Relaxed structures from a DFT study of Si on Hf's site next to a vacancy of Hf in HfO2 (P21/c)

They can include metastable forms, forms that only their symmetry keeps from distorting, and reference structures, such as a clean host or a free molecule. Many lattices were held, and may come from another functional. Learned potentials proposed many of the starting structures, and made any amorphous part.

A supercell with the defect (46 Hf, 96 O and 1 Si atoms, charge -3, net moment 1 μB), relaxed in HSE06:
143
Lattice="-4.2489 10.3633 -5.2169 4.2489 10.3633 5.2169 11.0918 -5.1816 -5.2374" pbc="T T T"
O 5.965 6.647 -7.786
O 6.502 3.707 -7.668
O 6.712 9.066 -7.721
O 8.475 0.874 -7.026
O 3.311 6.008 -7.012
O 8.499 6.105 -7.048
O 8.5 11.26 -7.036
Hf 5.133 4.988 -6.811
Hf 5.104 10.12 -6.771
Hf 7.2 2.331 -6.347
Hf 2.192 7.54 -6.32
Hf 7.28 7.53 -6.336
O 9.117 3.206 -6.191
O -1.148 8.573 -6.093
O 8.99 -1.691 -6.015
O 3.907 3.47 -6.004
O 3.917 8.621 -6.043
O 9.029 8.653 -6.039
O 10.767 -3.805 -5.47
O 5.704 1.237 -5.351
O 0.631 11.634 -5.352
O 10.835 1.234 -5.339
O 0.636 6.428 -5.321
O 5.736 6.411 -5.275
O 5.732 11.611 -5.344
O 10.847 11.588 -5.338
O 10.946 6.54 -5.183
O 1.124 9.118 -5.195
O 6.247 3.911 -5.102
O 6.21 9.104 -5.121
O 8.039 1.721 -4.428
O 2.929 6.912 -4.417
O 8.029 6.908 -4.425
O 2.904 12.091 -4.428
O 8.053 12.084 -4.42
O -2.059 12.083 -4.297
Hf 9.782 7.935 -4.171
Hf 4.651 7.987 -4.153
Hf 9.809 13.232 -4.158
Hf -0.371 13.311 -4.19
Hf 9.821 -2.465 -4.127
Hf 4.649 2.821 -4.146
Hf 9.806 2.81 -4.133
Hf -0.428 7.987 -4.128
Hf 4.624 13.155 -4.144
Hf 6.912 0.204 -3.716
Hf 12.001 0.233 -3.718
Hf 1.746 5.417 -3.668
Hf 6.873 5.395 -3.703
Hf 11.959 5.376 -3.72
Hf 1.712 10.508 -3.698
Hf 6.886 10.586 -3.711
Hf 11.993 10.581 -3.721
Hf 6.858 15.755 -3.685
O -1.496 9.572 -3.61
O 8.596 4.312 -3.471
O 3.506 9.545 -3.468
O 8.621 -0.885 -3.422
O 3.465 4.321 -3.405
O 8.573 9.48 -3.422
O 3.48 14.683 -3.419
O 8.549 14.68 -3.426
Si -1.655 11.045 -3.067
O 10.412 11.62 -2.755
O -0.075 11.675 -2.806
O 5.331 1.327 -2.746
O 10.434 1.346 -2.738
O 0.144 6.467 -2.713
O 5.294 6.527 -2.712
O 10.375 6.489 -2.685
O 0.893 8.888 -2.673
O 5.304 11.7 -2.742
O 5.274 16.882 -2.721
O 5.805 -1.351 -2.54
O 0.672 3.811 -2.46
O 5.765 3.847 -2.508
O 10.859 3.851 -2.457
O 5.763 9.029 -2.506
O 10.901 8.991 -2.528
O 0.698 14.169 -2.509
O 5.759 14.2 -2.481
O 2.421 11.24 -1.868
O 2.515 0.865 -1.785
O 7.628 0.85 -1.82
O 7.591 6.034 -1.804
O 2.487 6.087 -1.813
O 12.721 6.068 -1.844
O 7.606 11.224 -1.813
O 2.485 16.378 -1.788
Hf 9.329 10.116 -1.57
Hf 4.197 10.166 -1.557
Hf 4.224 -0.23 -1.547
Hf -0.896 4.941 -1.498
Hf 4.196 5.005 -1.546
Hf 9.329 4.974 -1.527
Hf -0.887 15.329 -1.508
Hf 4.199 15.316 -1.51
Hf 6.452 2.353 -1.11
Hf 11.557 2.382 -1.07
Hf 11.57 7.541 -1.091
Hf 6.425 7.564 -1.091
Hf 1.253 7.65 -1.092
Hf 6.46 12.75 -1.085
Hf 1.306 17.974 -1.059
Hf 1.296 2.324 -1.042
Hf 1.291 12.692 -1.003
O 8.155 3.441 -0.832
O 3.033 3.494 -0.786
O 13.166 3.545 -0.783
O 8.154 8.623 -0.821
O 3.039 8.678 -0.81
O 3.033 13.811 -0.782
O 9.969 6.435 -0.106
O 4.876 6.458 -0.114
O 4.887 11.619 -0.147
O 0.151 19.359 -0.044
O 0.274 3.919 0.14
O 10.423 3.925 0.132
O 5.401 3.985 0.075
O 5.357 9.121 0.08
O 10.462 9.109 0.083
O 0.263 14.311 0.105
O 5.35 14.289 0.131
O 0.336 8.977 0.274
O 2.106 6.876 0.784
O 7.179 6.927 0.809
O 12.275 6.898 0.798
O 2.176 12 0.782
O 7.179 12.098 0.808
O 2.066 17.283 0.824
Hf 3.771 8.003 1.073
Hf 8.917 7.994 1.07
Hf 3.803 13.161 1.092
Hf 6.03 5.436 1.55
Hf 6.009 10.57 1.51
O 2.655 4.357 1.8
O 2.624 9.476 1.843
O 7.75 9.518 1.772
O 2.609 14.647 1.822
O 4.451 6.532 2.503
O 4.489 11.685 2.47
O 4.966 9.043 2.668
Hf 3.377 10.149 3.724
